Relaxed structures from a DFT study of the asymmetric 60° grain boundary (1 2 0)/(-1 5 0) in C54 TiSi2

They can include metastable forms and reference structures, such as a clean host or a free molecule. Learned potentials proposed many of the starting structures, and made any amorphous part.

A form of the boundary (164 Si and 82 Ti atoms), relaxed in r2SCAN:
246
Lattice="8.5215 0 0.0077 0 12.6236 0.0081 -1.926 -2.5713 31.8352" pbc="T T T"
Si 3.194 5.658 0.153
Si 7.46 11.972 0.166
Ti 5.329 4.288 0.402
Ti 1.068 10.584 0.367
Si 3.199 2.911 0.613
Si 7.454 9.219 0.63
Si 5.317 1.599 0.935
Si 1.062 7.897 0.915
Ti 3.192 0.224 1.168
Ti 7.45 6.53 1.194
Si 1.063 5.148 1.378
Si 5.334 11.474 1.403
Si 7.456 3.846 1.724
Si 3.209 10.163 1.696
Ti 1.058 2.455 1.911
Ti 5.336 8.783 1.978
Si 7.442 1.094 2.183
Si 3.19 7.413 2.169
Si 5.32 6.11 2.525
Si 1.048 12.396 2.453
Ti 3.192 4.729 2.73
Ti 7.447 11.024 2.764
Si 1.084 9.657 2.9
Si 5.325 3.358 2.97
Si 3.18 2.038 3.245
Si 7.489 8.349 3.29
Ti 5.304 0.655 3.496
Ti 1.069 6.938 3.482
Si 3.164 11.914 3.721
Si 7.437 5.584 3.756
Si 1.04 4.235 3.969
Si 5.299 10.621 4.069
Ti 7.428 2.901 4.333
Ti 3.183 9.239 4.337
Si 1.04 1.493 4.448
Si 5.35 7.89 4.502
Si 7.43 0.238 4.844
Si 3.197 6.605 4.891
Ti 1.027 11.458 4.987
Ti 5.328 5.172 5.184
Si 3.169 3.791 5.263
Si 0.981 8.76 5.331
Si 7.428 10.162 5.371
Si 5.262 2.457 5.603
Ti 3.119 1.124 5.896
Si 1.098 5.884 5.938
Ti 7.479 7.38 5.902
Si 5.226 -0.269 6.018
Si 7.544 4.713 6.348
Ti 1.051 3.272 6.495
Si 3.037 11.07 6.499
Ti 5.354 9.719 6.669
Si 7.395 1.923 6.806
Si 5.097 7.168 6.909
Si 3.028 8.386 6.937
Si 0.961 0.497 6.955
Ti 7.319 11.983 7.438
Si 5.098 3.939 7.502
Ti 3.159 5.619 7.524
Ti 0.344 9.656 7.635
Si 0.445 6.981 8.037
Ti 5.25 1.47 8.182
Si 2.876 2.948 8.159
Si 6.796 8.292 8.242
Si 2.947 0.39 8.489
Ti 6.528 5.763 8.511
Si 4.971 11.559 8.459
Si 0.268 4.409 8.666
Si 2.377 10.647 8.961
Si 4.407 9.212 9.075
Ti 0.129 1.65 9.152
Si 6.732 3.317 9.19
Ti 2.288 8.021 9.388
Si 0.212 11.531 9.585
Si 4.418 6.588 9.676
Si 6.641 0.132 9.826
Si 2.288 5.343 9.954
Ti 6.545 10.177 10.013
Ti 4.366 3.903 10.052
Si 0.164 8.854 10.406
Si 2.203 2.496 10.507
Si 4.264 1.237 10.631
Si 6.554 7.529 10.561
Ti 0.14 6.167 10.806
Ti 2.196 -0.171 10.909
Si 6.504 4.841 11.187
Si 4.376 11.052 11.247
Si 0.109 3.492 11.293
Si 2.268 9.765 11.412
Ti 6.484 2.081 11.522
Ti 4.404 8.395 11.626
Si 0.103 0.743 11.935
Si 2.241 7.057 11.985
Si 6.51 -0.616 12.133
Si 4.355 5.721 12.129
Ti 2.238 4.352 12.425
Ti 0.125 10.679 12.394
Si 4.377 2.985 12.705
Si 6.516 9.308 12.721
Si 0.121 7.979 12.923
Si 2.245 1.65 12.955
Ti 4.376 0.281 13.166
Ti 6.507 6.601 13.2
Si 2.244 -1.077 13.515
Si 0.127 5.252 13.499
Si 6.509 3.917 13.656
Si 4.379 10.22 13.707
Ti 0.111 2.553 13.967
Ti 2.25 8.858 14.008
Si 6.5 1.189 14.244
Si 4.382 7.494 14.283
Si 0.112 -0.141 14.457
Si 2.252 6.166 14.482
Ti 4.384 4.798 14.742
Ti 6.511 11.108 14.771
Si 2.244 3.447 15.05
Si 0.119 9.754 15.052
Si 4.374 2.109 15.219
Si 6.516 8.419 15.247
Ti 2.242 0.75 15.537
Ti 0.125 7.062 15.546
Si 4.375 -0.61 15.818
Si 6.51 5.699 15.829
Si 0.114 4.373 16.01
Si 2.249 10.682 16.021
Ti 6.5 3.01 16.292
Ti 4.382 9.322 16.302
Si 0.108 1.653 16.592
Si 2.25 7.963 16.619
Si 6.505 0.318 16.787
Si 4.38 6.625 16.789
Ti 0.113 -1.035 17.067
Ti 2.241 5.274 17.096
Si 4.373 3.906 17.357
Si 6.513 10.214 17.381
Si 2.242 2.579 17.556
Si 0.125 8.884 17.595
Ti 4.374 1.214 17.83
Ti 6.514 7.52 17.872
Si 2.245 -0.147 18.132
Si 0.115 6.156 18.182
Si 4.38 -1.474 18.316
Si 6.497 4.82 18.34
Ti 0.118 3.472 18.639
Ti 2.248 9.791 18.672
Si 6.503 2.094 18.915
Si 4.379 8.423 18.884
Si 0.109 0.765 19.117
Si 2.247 7.088 19.133
Ti 6.499 -0.606 19.445
Ti 4.386 5.721 19.414
Si 2.269 4.351 19.71
Si 0.114 10.688 19.705
Si 4.384 3.015 19.854
Si 6.521 9.33 19.903
Ti 2.221 1.678 20.212
Ti 0.141 7.991 20.317
Si 4.356 0.308 20.427
Si 6.516 6.58 20.545
Si 2.248 -0.979 20.591
Si 0.12 5.232 20.652
Ti 4.428 10.244 20.93
Ti 6.484 3.906 21.033
Si 2.36 8.835 21.208
Si 0.07 2.544 21.277
Si 4.421 7.577 21.332
Si 6.46 1.219 21.433
Ti 0.079 -0.104 21.826
Ti 2.259 6.169 21.786
Si 4.337 4.73 21.885
Si -0.017 9.941 22.013
Si 2.207 3.485 22.163
Si 6.412 -1.458 22.254
Ti 4.337 2.052 22.45
Si -0.108 6.756 22.649
Ti 6.495 8.423 22.687
Si 2.217 0.861 22.763
Si 4.247 -0.575 22.878
Si 6.356 5.664 23.173
Ti 0.096 4.31 23.328
Si 3.677 9.683 23.35
Si 1.654 -1.486 23.379
Si -0.172 1.781 23.596
Si 3.748 7.125 23.68
Ti 1.375 8.603 23.657
Si 6.179 3.092 23.801
Ti 6.28 0.417 24.204
Ti 3.465 4.454 24.314
Si 1.526 6.134 24.337
Ti -0.695 -1.91 24.401
Si 3.596 1.687 24.901
Si 1.528 2.905 24.93
Si 5.663 9.576 24.884
Si -0.77 8.149 25.033
Ti 1.27 0.353 25.17
Si 3.587 -0.997 25.34
Ti 5.574 6.801 25.343
Si -0.919 5.36 25.49
Si 1.398 10.342 25.821
Ti -0.854 2.693 25.936
Si 5.527 4.189 25.901
Ti 3.506 8.949 25.943
Si 1.362 7.616 26.235
Si -0.804 -0.089 26.467
Si 5.644 1.313 26.508
Si 3.455 6.282 26.576
Ti 1.296 4.901 26.654
Ti 5.597 -1.385 26.852
Si 3.428 3.467 26.948
Si -0.805 9.835 26.995
Si 1.274 2.183 27.337
Si 5.584 8.579 27.391
Ti 3.442 0.834 27.501
Ti -0.804 7.172 27.505
Si 1.325 -0.548 27.769
Si 5.584 5.837 27.869
Si 3.46 -1.842 28.118
Si -0.813 4.488 28.083
Ti 1.32 9.418 28.342
Ti 5.555 3.135 28.357
Si -0.865 1.723 28.549
Si 3.444 8.035 28.593
Si 5.54 0.416 28.939
Si 1.299 6.714 28.869
Ti -0.823 -0.951 29.075
Ti 3.432 5.344 29.109
Si 1.304 3.963 29.314
Si 5.577 -2.323 29.385
Si 3.434 2.659 29.67
Si -0.818 8.978 29.656
Ti 1.288 1.29 29.861
Ti 5.567 7.617 29.928
Si 3.416 -0.09 30.143
Si -0.831 6.227 30.115
Si 1.29 -1.401 30.436
Si 5.561 4.925 30.461
Ti -0.826 3.543 30.645
Ti 3.432 9.849 30.67
Si 5.562 2.176 30.923
Si 1.307 8.474 30.903
Si -0.83 0.854 31.209
Si 3.426 7.162 31.226
Ti 1.295 5.785 31.437
Ti 5.556 -0.511 31.471
Si -0.836 -1.899 31.672
Si 3.43 4.415 31.686

A form of the boundary (168 Si and 84 Ti atoms), relaxed in r2SCAN:
252
Lattice="8.5215 0 -0.0062 0 12.6236 0.0089 1.9787 6.0808 32.6605" pbc="T T T"
Si 3.193 2.513 0.169
Si 7.459 8.804 0.158
Ti 1.06 1.134 0.399
Ti 5.326 7.426 0.374
Si 7.462 6.056 0.618
Si 3.192 12.386 0.626
Si 5.336 4.741 0.918
Si 1.067 11.072 0.936
Ti 7.465 3.373 1.184
Ti 3.199 9.701 1.18
Si 5.327 1.993 1.376
Si 1.065 8.327 1.398
Si 7.449 0.684 1.706
Si 3.194 7.013 1.712
Ti 5.326 11.919 1.924
Ti 1.064 5.633 1.967
Si 3.199 4.264 2.172
Si 7.47 10.558 2.174
Si 1.073 2.955 2.516
Si 5.344 9.229 2.453
Ti 3.198 1.574 2.727
Ti 7.476 7.866 2.738
Si 5.322 6.484 2.914
Si 1.05 12.835 2.964
Si 7.448 5.178 3.273
Si 3.185 11.512 3.255
Ti 5.33 3.778 3.462
Ti 1.071 10.124 3.534
Si 7.482 2.434 3.748
Si 3.21 8.758 3.715
Si 5.351 1.108 3.966
Si 1.094 7.476 4.085
Ti 3.213 6.081 4.334
Ti 7.466 12.369 4.334
Si 5.309 10.984 4.442
Si 1.066 4.732 4.519
Si 7.441 9.699 4.837
Si 3.2 3.444 4.868
Ti 5.334 8.284 5.023
Ti 1.073 2.039 5.169
Si 7.497 6.963 5.302
Si 3.22 13.27 5.257
Si 5.425 5.606 5.402
Si 1.118 11.976 5.61
Si 5.32 2.789 5.915
Ti 7.495 4.223 5.914
Ti 3.225 10.59 5.923
Si 1.051 9.226 6.106
Si 7.373 1.584 6.342
Si 3.218 7.929 6.354
Ti 5.347 12.773 6.499
Ti 1.042 6.549 6.654
Si 7.514 11.398 6.814
Si 3.322 5.179 6.935
Si 5.502 10.082 6.881
Si 1.257 4.053 7.012
Si 5.419 7.265 7.371
Ti 3.267 2.509 7.512
Ti 7.513 8.69 7.489
Si 1.254 13.494 7.502
Si 7.33 5.984 7.954
Si 6.046 3.811 8.073
Ti 1.114 11.099 8.173
Si 3.466 12.618 8.15
Ti 8.375 2.665 8.529
Ti 1.926 8.689 8.55
Si 3.844 10.283 8.513
Si 6.107 13.905 8.681
Si 2.045 6.144 8.999
Si 4.004 7.506 9.183
Ti 6.287 11.147 9.194
Si 8.174 12.871 9.233
Ti 4.187 4.893 9.408
Si 1.981 3.536 9.628
Si 6.212 8.479 9.763
Si 8.369 9.619 9.771
Si 4.108 2.254 9.975
Ti 8.431 7.076 10.063
Ti 2.027 13.436 10.073
Si 6.329 5.714 10.458
Si 8.408 4.421 10.586
Si 2.077 10.694 10.588
Si 4.167 12.018 10.551
Ti 6.287 3.059 10.811
Ti 4.169 9.358 10.936
Si 2.036 7.951 11.204
Si 8.432 14.368 11.216
Si 6.293 13.005 11.322
Si 4.186 6.624 11.478
Ti 8.436 11.613 11.549
Ti 2.035 5.279 11.62
Si 4.192 3.946 12.008
Si 6.314 10.244 11.959
Si 2.062 2.628 12.129
Si 8.429 8.907 12.122
Ti 6.309 7.562 12.439
Ti 4.166 13.864 12.447
Si 8.446 6.192 12.732
Si 2.021 12.495 12.724
Si 6.316 4.87 12.944
Si 4.165 11.165 12.976
Ti 8.438 3.496 13.208
Ti 2.037 9.789 13.192
Si 4.174 8.433 13.545
Si 6.294 14.767 13.511
Si 2.051 7.101 13.737
Si 8.427 13.433 13.678
Ti 4.177 5.742 14.041
Ti 6.304 12.07 13.984
Si 2.038 4.385 14.296
Si 8.435 10.705 14.261
Si 4.165 3.05 14.502
Si 6.305 9.373 14.482
Ti 8.437 8.003 14.781
Ti 2.035 14.309 14.763
Si 6.312 6.646 15.073
Si 4.17 12.953 15.071
Si 2.042 11.618 15.248
Si 8.437 5.313 15.267
Ti 6.303 3.954 15.545
Ti 4.17 10.256 15.564
Si 8.434 15.218 15.84
Si 2.04 8.893 15.854
Si 6.304 13.892 16.014
Si 4.171 7.563 16.055
Ti 2.04 6.203 16.348
Ti 8.436 12.524 16.31
Si 4.172 4.836 16.643
Si 6.306 11.164 16.603
Si 2.042 3.51 16.818
Si 8.436 9.834 16.803
Ti 6.307 8.472 17.094
Ti 4.174 14.774 17.113
Si 8.434 7.11 17.41
Si 2.039 13.415 17.391
Si 6.307 5.775 17.587
Si 4.164 12.082 17.585
Ti 8.441 4.419 17.894
Ti 2.039 10.724 17.876
Si 4.171 9.355 18.176
Si 6.312 15.677 18.156
Si 2.041 8.022 18.397
Si 8.438 14.343 18.361
Ti 6.299 12.986 18.616
Ti 4.172 6.658 18.674
Si 8.426 11.626 18.921
Si 2.05 5.295 18.979
Si 4.182 3.96 19.146
Si 6.302 10.294 19.112
Ti 2.039 15.232 19.45
Ti 8.439 8.939 19.466
Si 6.311 7.562 19.682
Si 4.16 13.857 19.713
Si 8.455 6.232 19.934
Si 2.03 12.536 19.926
Ti 6.311 4.864 20.211
Ti 4.167 11.166 20.219
Si 2.047 9.821 20.536
Si 8.415 16.1 20.529
Si 6.285 14.782 20.65
Si 4.163 8.484 20.698
Ti 8.442 13.448 21.038
Ti 2.041 7.115 21.109
Si 6.291 12.103 21.18
Si 4.184 5.723 21.336
Si 2.045 4.36 21.442
Si 8.44 10.777 21.453
Ti 6.307 9.369 21.722
Ti 4.19 15.669 21.847
Si 6.309 6.709 22.107
Si 8.4 8.034 22.07
Si 2.069 14.306 22.071
Si 4.147 13.013 22.199
Ti 8.449 5.292 22.585
Ti 2.045 11.652 22.595
Si 6.368 16.474 22.682
Si 2.108 9.109 22.886
Si 4.264 10.249 22.895
Si 8.496 15.192 23.03
Ti 6.289 13.835 23.25
Si 2.302 5.856 23.425
Ti 4.19 7.58 23.464
Si 6.472 11.221 23.475
Si 8.432 12.584 23.658
Si 4.369 4.822 23.977
Si 6.633 8.445 24.144
Ti 8.55 10.039 24.108
Ti 2.102 16.062 24.129
Si 7.011 6.11 24.507
Ti 9.363 7.628 24.485
Si 4.431 14.917 24.585
Si 3.146 12.744 24.704
Ti 7.21 16.218 25.145
Si 9.223 5.233 25.156
Ti 2.964 10.037 25.169
Si 5.058 11.462 25.287
Si 9.219 14.675 25.646
Si 7.154 13.548 25.723
Si 2.963 7.329 25.844
Si 4.974 8.646 25.776
Ti 9.434 12.179 26.003
Ti 5.129 5.955 26.159
Si 7.259 10.798 26.303
Si 3.103 17.143 26.315
Si 9.426 9.502 26.552
Ti 7.251 8.137 26.735
Ti 2.982 14.504 26.743
Si 5.156 15.938 26.742
Si 9.359 6.751 27.047
Si 5.052 13.122 27.255
Si 7.257 5.457 27.401
Si 2.98 11.764 27.355
Ti 9.403 16.688 27.489
Ti 5.142 10.443 27.635
Si 3.035 9.028 27.821
Si 7.277 15.284 27.789
Si 9.41 13.995 28.139
Si 5.167 7.744 28.215
Ti 3.011 6.359 28.323
Ti 7.263 12.646 28.324
Si 9.382 11.252 28.573
Si 5.126 17.62 28.692
Si 7.267 9.97 28.942
Si 2.994 16.293 28.91
Ti 9.406 8.604 29.123
Ti 5.146 14.949 29.195
Si 7.292 7.215 29.402
Si 3.028 13.549 29.385
Si 9.426 5.892 29.694
Si 5.154 12.244 29.743
Ti 3 10.861 29.92
Ti 7.278 17.154 29.931
Si 9.403 15.772 30.141
Si 5.132 9.498 30.204
Si 3.006 8.17 30.484
Si 7.278 14.463 30.486
Ti 5.151 6.808 30.734
Ti 9.413 13.094 30.691
Si 7.282 11.715 30.945
Si 3.027 18.044 30.952
Si 9.412 10.401 31.26
Si 5.15 16.734 31.282
Ti 7.277 9.026 31.478
Ti 3.011 15.354 31.474
Si 9.41 7.656 31.721
Si 5.14 13.986 31.739
Si 7.285 6.342 32.032
Si 3.015 12.671 32.039
Ti 5.15 11.301 32.283
Ti 9.417 17.594 32.259
Si 3.018 9.924 32.499
Si 7.283 16.214 32.488
